Mn2NiAl2B2 (Cmmm)

Mn2NiAl2B2 was derived from Mn2CoAl2B2 (Cmmm; itself a constructed crystal) by replacing Co by Ni.

Method
Structure relaxed by PBEsol in the program GPAW. Relaxed separately: the machine-learned potential SevenNet-0.

Computing times, on virtual CPUs of a shared AMD EPYC server
Method | k-points | One run
PBEsol (GPAW) | 13×13×13 | 1.7 h on 8 CPUs
RPA@PBEsol (VASP) | n/a | not given
SevenNet-0 | n/a | under 1 s on 1 CPU
PBEsol+DMFT (w2dynamics) | 12×12×12 | not given
One run is the wall time to compute the 7-atom cell from scratch, at fixed geometry with those k-points, plus any analysis of its bands, orbitals and charges, which differs between methods. The RPA's time for a cell covers about twenty starts of its program, on the primitive cell and several k-meshes, which count as one run. DMFT's k-points and times are for primitive cells, which can have fewer atoms, and one run covers its bands and all the iterations of its loop.

The formation energy's elemental references include antiferromagnetic fcc Mn. The density of states is a broadened average over interpolated bands, and can be 20% or more from the value at the Fermi level itself. The spins were started parallel, and another order may lie lower.

Structure
{"space_group": "Cmmm (No. 65)", "abc_angstrom": [2.838, 17.102, 2.813], "angles": [90, 90, 90], "sites": [["B", "4j", 0, 0.2795, 0.5], ["Al", "4j", 0, 0.4151, 0.5], ["Mn", "4i", 0, 0.183, 0], ["Ni", "2a", 0, 0, 0]]}

Properties
Property | PBEsol | SevenNet-0
Formation energy (eV/atom) | −0.554 | −0.520
Spin moment per atom (μB) | 0.02 | n/a
Volume per atom (Å³) | 9.75 | 9.96
Density of states at E_F (states/eV per atom) | 0.49 | n/a

It has no band gap in PBEsol, and the states at the Fermi level are mainly Mn d. Dynamical mean-field theory (PBEsol+DMFT in w2dynamics; U = 6 eV and J = 0.76 eV on Mn d; U = 8.5 eV and J = 0.93 eV on Ni d) describes the paramagnet at 600 K. Such results depend on U and J. The paramagnet is a Fermi liquid. It has a mass enhancement of 1.5 and no large unscreened d moment.

Stability
At 0 K, SevenNet-0 finds it unstable against strain. The RPA's numerical error is about 5 meV per atom in a crystal with a clear gap and 15 in one without (40 in a magnetic metal), or at times three times that, so it doesn't resolve smaller differences. Its formation energies count from magnetic elements whose own energies can be 0.1 to 0.2 eV per atom off. In RPA@PBEsol (VASP), at the PBEsol geometry and so with some strain energy, this crystal's formation energy from the elements is −0.475 eV/atom.